Relaxed structures: Pnma GdScO3(001) on P-4m2 AlInP2(100) [zincblende (110)]

1 cell of GdScO3(001) on 2 of AlInP2(100), with [100] along [001]; the film is strained by +1.1% and −0.9% in the plane and +0.1% along its normal. The learned potential PET-MAD placed the film on the substrate, for up to three pairs of terminations. DFT then relaxed up to 6 Å on each side of the interface, with the rest of the substrate held and the rest of the film rigid, and the same atoms of each slab alone.

The interface (10 Al, 14 Gd, 10 In, 42 O, 20 P and 14 Sc atoms), relaxed in r2SCAN+rVV10:
110
Lattice="0 5.688 0 -7.9992 0 0 0 0 51.2" pbc="T T F"
P -6.004 3.938 6.755
P -2.005 3.938 6.755
In -4.005 5.266 7.337
In -0.006 5.266 7.337
Al -5.999 2.82 8.843
Al -1.999 2.82 8.843
P -4 1.528 8.893
P 0 1.528 8.893
P -5.998 4.105 10.886
P -1.998 4.105 10.886
In -7.997 5.67 10.933
In -3.997 5.67 10.933
P -4 1.55 12.901
P 0 1.55 12.901
Al -5.999 2.844 12.901
Al -2 2.844 12.901
In -4 0 14.901
In 0 0 14.901
P -5.999 4.138 14.901
P -2 4.138 14.901
P -4 1.55 16.901
P 0 1.55 16.901
Al -5.999 2.844 16.901
Al -2 2.844 16.901
In -4 0 18.901
In 0 0 18.901
P -5.999 4.138 18.901
P -2 4.138 18.901
P -0.004 1.516 20.932
P -4.003 1.569 20.89
Al -6.023 2.84 20.896
Al -1.984 2.84 20.896
In -4.007 5.649 22.829
P -6.009 4.141 22.888
P -2.004 4.141 22.887
In -0.007 0.01 22.989
Al -5.921 2.796 24.835
Al -2.103 2.797 24.832
P -4.011 1.318 24.93
P -0.012 1.587 24.986
O -5.769 3.589 26.433
O -2.259 3.591 26.429
O -0.016 5.097 27.406
Sc -6.021 5.406 27.448
Sc -2.011 5.409 27.444
Gd -4.011 2.403 27.513
Gd -0.017 2.867 27.46
O -4.016 0.071 28.027
O -6.419 1.547 28.414
O -1.625 1.555 28.409
O -6.269 4.444 29.237
O -1.764 4.45 29.23
O -4.02 2.845 29.623
Gd -0.013 0.055 29.971
Sc -6.016 2.597 30.209
Sc -2.022 2.606 30.207
Gd -4.016 5.104 30.254
O -0.022 2.308 30.757
O -5.495 0.89 31.247
O -2.554 0.914 31.261
O -5.471 3.694 31.85
O -2.57 3.751 31.822
O -0.01 5.13 32.203
Gd -4.024 2.27 32.78
Sc -6.023 5.453 32.894
Sc -2.024 5.454 32.893
Gd -0.026 2.949 33.005
O -4.041 0.084 33.582
O -6.58 1.522 33.938
O -1.482 1.469 33.967
O -1.482 4.313 34.547
O -6.579 4.367 34.576
O -4.04 2.927 34.932
Gd -0.024 0.106 35.509
Sc -6.025 2.611 35.619
Sc -2.025 2.61 35.62
Gd -4.023 5.114 35.732
O -0.011 2.288 36.31
O -5.473 0.851 36.663
O -2.57 0.907 36.693
O -5.471 3.694 37.304
O -2.57 3.751 37.276
O -0.01 5.13 37.657
Gd -4.024 2.27 38.235
Sc -6.023 5.453 38.348
Sc -2.024 5.454 38.347
Gd -0.026 2.949 38.459
O -4.041 0.084 39.037
O -6.58 1.522 39.393
O -1.482 1.469 39.421
O -1.429 4.327 39.981
O -6.612 4.352 39.999
O -4.029 2.945 40.341
Gd -0.03 0.133 40.925
Sc -6.013 2.654 41.046
Sc -2.05 2.651 41.047
Gd -4.041 5.106 41.213
O -0.033 2.278 41.723
O -5.573 0.862 42
O -2.526 0.878 42.015
O -5.465 3.818 42.666
O -2.596 3.827 42.66
O -0.035 5.092 43.463
Gd -4.027 2.343 43.714
Sc -5.982 5.668 43.747
Sc -2.084 5.668 43.745
Gd -0.031 2.81 43.8
O -4.035 0.085 44.261
O -6.218 1.844 44.516
O -1.843 1.847 44.516

The strained slab of Pnma GdScO3(001) alone (14 Gd, 42 O and 14 Sc atoms), relaxed in r2SCAN+rVV10:
70
Lattice="0 5.688 0 -7.9992 0 0 0 0 32" pbc="T T F"
O -2.214 3.384 7.048
O -5.846 3.383 7.051
O -0.029 5.153 7.369
Gd -4.03 2.384 7.788
Gd -0.031 2.864 7.852
Sc -6.072 5.231 7.855
Sc -1.986 5.232 7.851
O -4.029 0.071 8.149
O -6.556 1.379 8.924
O -1.508 1.381 8.925
O -6.468 4.332 9.592
O -1.586 4.334 9.584
O -4.031 2.884 9.896
Gd -0.028 0.089 10.399
Sc -6.047 2.546 10.566
Sc -2.015 2.553 10.562
Gd -4.026 5.078 10.652
O -0.034 2.288 11.225
O -5.477 0.848 11.614
O -2.595 0.872 11.628
O -5.483 3.677 12.232
O -2.582 3.733 12.204
O -0.022 5.113 12.585
Gd -4.036 2.253 13.162
Sc -6.035 5.435 13.276
Sc -2.036 5.436 13.275
Gd -0.038 2.932 13.387
O -4.053 0.067 13.964
O -6.593 1.504 14.321
O -1.494 1.451 14.349
O -1.494 4.295 14.93
O -6.591 4.349 14.958
O -4.053 2.909 15.314
Gd -0.036 0.089 15.891
Sc -6.037 2.594 16.002
Sc -2.037 2.592 16.003
Gd -4.035 5.097 16.114
O -0.023 2.27 16.692
O -5.485 0.833 17.046
O -2.582 0.89 17.075
O -5.483 3.677 17.686
O -2.582 3.733 17.659
O -0.022 5.113 18.04
Gd -4.036 2.253 18.617
Sc -6.035 5.435 18.731
Sc -2.036 5.436 18.73
Gd -0.038 2.932 18.842
O -4.053 0.067 19.419
O -6.593 1.504 19.775
O -1.494 1.451 19.803
O -6.625 4.335 20.382
O -1.442 4.309 20.363
O -4.041 2.927 20.723
Gd -0.042 0.115 21.307
Sc -6.025 2.636 21.428
Sc -2.062 2.634 21.43
Gd -4.053 5.089 21.595
O -0.045 2.26 22.106
O -5.585 0.845 22.383
O -2.538 0.86 22.397
O -5.477 3.8 23.048
O -2.608 3.81 23.043
O -0.047 5.074 23.845
Gd -4.039 2.325 24.096
Sc -5.995 5.65 24.13
Sc -2.096 5.651 24.127
Gd -0.043 2.793 24.182
O -4.047 0.067 24.644
O -6.23 1.826 24.898
O -1.855 1.83 24.898

The interface (10 Al, 14 Gd, 10 In, 42 O, 20 P and 14 Sc atoms), relaxed in r2SCAN+rVV10:
110
Lattice="0 5.688 0 -7.9992 0 0 0 0 51.2" pbc="T T F"
P -4.002 1.447 6.597
P -0.003 1.447 6.597
Al -6.002 2.474 7.271
Al -2.002 2.474 7.271
In -7.998 0.021 8.722
In -3.998 0.021 8.722
P -5.999 4.163 8.889
P -2 4.163 8.889
P -7.998 1.526 10.809
P -3.999 1.526 10.809
Al -5.998 2.829 10.866
Al -1.998 2.829 10.866
In -4 0 12.838
In 0 0 12.838
P -5.999 4.138 12.838
P -2 4.138 12.838
P -4 1.55 14.838
P 0 1.55 14.838
Al -5.999 2.844 14.838
Al -2 2.844 14.838
In -4 0 16.838
In 0 0 16.838
P -5.999 4.138 16.838
P -2 4.138 16.838
P -4 1.55 18.838
P 0 1.55 18.838
Al -5.999 2.844 18.838
Al -2 2.844 18.838
P -5.999 4.115 20.85
P -2 4.153 20.821
In -7.981 5.684 20.833
In -4.017 5.684 20.834
P -7.995 1.557 22.836
P -4.003 1.556 22.838
Al -2 2.826 22.794
Al -5.999 2.866 22.893
In -3.907 5.521 24.654
In -0.091 5.522 24.651
P -1.998 3.878 24.866
P -5.999 4.093 24.906
O -3.745 0.521 26.686
O -0.254 0.525 26.681
Gd -6 5.448 27.449
O -5.999 1.992 27.52
Gd -1.996 5.023 27.607
Sc -7.989 2.315 27.667
Sc -4.009 2.312 27.673
O -2 2.754 28.13
O -7.543 4.19 28.562
O -4.467 4.183 28.567
O -7.764 1.465 29.451
O -4.235 1.46 29.459
O -2.003 5.518 29.703
Gd -5.998 2.746 30.147
Sc -4.006 5.262 30.342
Sc 0.001 5.271 30.339
Gd -1.999 2.075 30.419
O -6.005 4.98 30.926
O -3.471 3.57 31.398
O -0.543 3.592 31.411
O -3.455 0.671 31.999
O -0.554 0.727 31.971
O -5.994 2.107 32.352
Gd -2.008 4.935 32.929
Sc -4.007 2.429 33.043
Sc -0.008 2.43 33.042
Gd -6.009 5.614 33.154
O -2.025 2.748 33.731
O -7.465 4.133 34.115
O -4.564 4.186 34.087
O -7.465 1.29 34.696
O -4.563 1.343 34.724
O -2.025 5.591 35.081
Gd -6.007 2.771 35.658
Sc -4.009 5.276 35.768
Sc -0.009 5.274 35.769
Gd -2.007 2.091 35.881
O -5.995 4.952 36.459
O -3.457 3.515 36.812
O -0.554 3.572 36.842
O -0.554 0.727 37.425
O -3.455 0.671 37.453
O -5.994 2.107 37.806
Gd -2.008 4.935 38.384
Sc -4.007 2.429 38.497
Sc -0.008 2.43 38.496
Gd -6.009 5.614 38.608
O -2.025 2.748 39.186
O -4.564 4.186 39.542
O -7.465 4.133 39.57
O -7.413 1.304 40.13
O -4.597 1.329 40.148
O -2.013 5.609 40.49
Gd -6.013 2.797 41.074
Sc -3.997 5.318 41.194
Sc -0.034 5.316 41.196
Gd -2.025 2.083 41.362
O -6.016 4.942 41.872
O -3.557 3.527 42.149
O -0.51 3.542 42.164
O -3.449 0.795 42.815
O -0.581 0.804 42.809
O -6.018 2.068 43.612
Sc -3.966 2.644 43.896
Sc -0.068 2.645 43.893
Gd -2.011 5.008 43.863
Gd -6.014 5.475 43.949
O -2.019 2.749 44.41
O -7.827 4.512 44.665
O -4.202 4.508 44.665
